Relaxed crystal structures

Zr5Os3O (P63/mcm), relaxed in r2SCAN:
{"group": "P6_3/mcm", "cell": {"a": 7.95, "c": 5.62}, "sites": [["Zr", "4d", "1/3", "2/3", 0], ["Zr", "6g", 0.236, 0, 0.25], ["Os", "6g", 0.5895, 0, 0.25], ["O", "2b", 0, 0, 0]]}

Zr8O (P-3m1), relaxed in r2SCAN:
{"group": "P-3m1", "cell": {"a": 6.517, "c": 5.181}, "sites": [["Zr", "6i", 0.166, 0.834, 0.2517], ["Zr", "2d", "1/3", "2/3", 0.7439], ["O", "1a", 0, 0, 0]]}

Zr8O (Fm-3m), relaxed in r2SCAN:
{"group": "Fm-3m", "cell": {"a": 9.099}, "sites": [["Zr", "24e", 0.2516, 0, 0], ["Zr", "8c", 0.25, 0.25, 0.25], ["O", "4a", 0, 0, 0]]}

Zr15O2 (P-31m), relaxed in r2SCAN:
{"group": "P-31m", "cell": {"a": 5.619, "c": 12.998}, "sites": [["Zr", "6k", 0.3384, 0, 0.1027], ["Zr", "6k", 0.6658, 0, 0.2996], ["Zr", "1b", 0, 0, 0.5], ["Zr", "2d", "1/3", "2/3", 0.5], ["O", "2c", "1/3", "2/3", 0]]}

Zr2O (P-3m1), relaxed in PBEsol:
{"group": "P-3m1", "cell": {"a": 3.268, "c": 5.098}, "sites": [["Zr", "2d", "1/3", "2/3", 0.2527], ["O", "1a", 0, 0, 0]]}

Zr9O (P-1), relaxed in r2SCAN:
{"group": "P-1", "cell": {"a": 5.614, "b": 5.611, "c": 15.778, "alpha": 93.5, "beta": 83.23, "gamma": 120.14}, "sites": [["Zr", "2i", 0.309, -0.0022, 0.0822], ["Zr", "2i", 0.9782, 0.3379, 0.0819], ["Zr", "2i", 0.6369, 0.6689, 0.0821], ["Zr", "2i", 0.5798, -0.0031, 0.2524], ["Zr", "2i", 0.9227, 0.6677, 0.2517], ["Zr", "2i", 0.2502, 0.3393, 0.2518], ["Zr", "2i", 0.861, -0.0026, 0.4147], ["Zr", "2i", 0.1949, 0.6689, 0.4201], ["Zr", "2i", 0.5254, 0.3342, 0.4146], ["O", "2i", 0.2803, 0.668, 0.1644]]}
